Relaxed crystal structures

TaNbRe2 (Fm-3m), relaxed in PBEsol:
{"group": "Fm-3m", "cell": {"a": 6.34}, "sites": [["Ta", "4a", 0, 0, 0], ["Nb", "4b", 0.5, 0.5, 0.5], ["Re", "8c", 0.25, 0.25, 0.25]]}

TaNbB2 (Amm2), relaxed in PBEsol:
{"group": "Amm2", "cell": {"a": 3.148, "b": 3.271, "c": 8.668}, "sites": [["Nb", "2a", 0, 0, 0.1455], ["B", "2a", 0, 0, 0.4404], ["Ta", "2b", 0.5, 0, 0.8545], ["B", "2b", 0.5, 0, 0.5592]]}

TaNbB2 (Pmn21), relaxed in r2SCAN:
{"group": "Pmn2_1", "cell": {"a": 3.169, "b": 6.13, "c": 4.669}, "sites": [["Nb", "2a", 0, 0.9253, 0.123], ["Ta", "2a", 0, 0.4247, 0.377], ["B", "2a", 0, 0.7804, 0.6024], ["B", "2a", 0, 0.2839, 0.8965]]}

TaNbWOs (F-43m), relaxed in r2SCAN:
{"group": "F-43m", "cell": {"a": 6.394}, "sites": [["Ta", "4a", 0, 0, 0], ["Nb", "4b", 0.5, 0.5, 0.5], ["W", "4c", 0.25, 0.25, 0.25], ["Os", "4d", 0.75, 0.75, 0.75]]}

NbWRe2 (Fm-3m), relaxed in r2SCAN:
{"group": "Fm-3m", "cell": {"a": 6.317}, "sites": [["W", "4a", 0, 0, 0], ["Nb", "4b", 0.5, 0.5, 0.5], ["Re", "8c", 0.25, 0.25, 0.25]]}

TaNbWRe (F-43m), relaxed in r2SCAN:
{"group": "F-43m", "cell": {"a": 6.414}, "sites": [["Ta", "4a", 0, 0, 0], ["Nb", "4b", 0.5, 0.5, 0.5], ["W", "4c", 0.25, 0.25, 0.25], ["Re", "4d", 0.75, 0.75, 0.75]]}

Ta2Nb2WRe3 (Pn-3m), relaxed in r2SCAN:
{"group": "Pn-3m", "origin": 1, "cell": {"a": 6.395}, "sites": [["W", "2a", 0, 0, 0], ["Ta", "4b", 0.25, 0.25, 0.25], ["Nb", "4c", 0.75, 0.75, 0.75], ["Re", "6d", 0, 0.5, 0.5]]}

NbW2B (Cmcm), relaxed in r2SCAN:
{"group": "Cmcm", "cell": {"a": 3.231, "b": 21.301, "c": 3.175}, "sites": [["Nb", "4c", 0, 0.0607, 0.25], ["W", "4c", 0, 0.2124, 0.25], ["W", "4c", 0, 0.3589, 0.25], ["B", "4c", 0, 0.4762, 0.25]]}

NbW2B (Cmcm), relaxed in PBEsol:
{"group": "Cmcm", "cell": {"a": 3.211, "b": 21.209, "c": 3.158}, "sites": [["Nb", "4c", 0, 0.0606, 0.25], ["W", "4c", 0, 0.2124, 0.25], ["W", "4c", 0, 0.359, 0.25], ["B", "4c", 0, 0.4763, 0.25]]}

NbW2B (Pmmn), relaxed in r2SCAN:
{"group": "Pmmn", "origin": 2, "cell": {"a": 3.228, "b": 3.172, "c": 21.329}, "sites": [["Nb", "2a", 0.25, 0.25, 0.0429], ["B", "2a", 0.25, 0.25, 0.921], ["B", "2b", 0.25, 0.75, 0.8735], ["Nb", "2b", 0.25, 0.75, 0.1636], ["W", "2b", 0.25, 0.75, 0.7562], ["W", "2b", 0.25, 0.75, 0.3151], ["W", "2b", 0.25, 0.75, 0.6103], ["W", "2b", 0.25, 0.75, 0.4628]]}

NbW2B (P42/n), relaxed in r2SCAN:
{"group": "P4_2/n", "origin": 2, "cell": {"a": 9.537, "c": 4.865}, "sites": [["W", "8g", 0.1649, 0.6475, 0.7157], ["Nb", "8g", 0.1066, 0.2711, 0.5144], ["W", "8g", 0.0661, 0.5389, 0.2308], ["B", "8g", 0.0369, 0.2842, 0.0324]]}
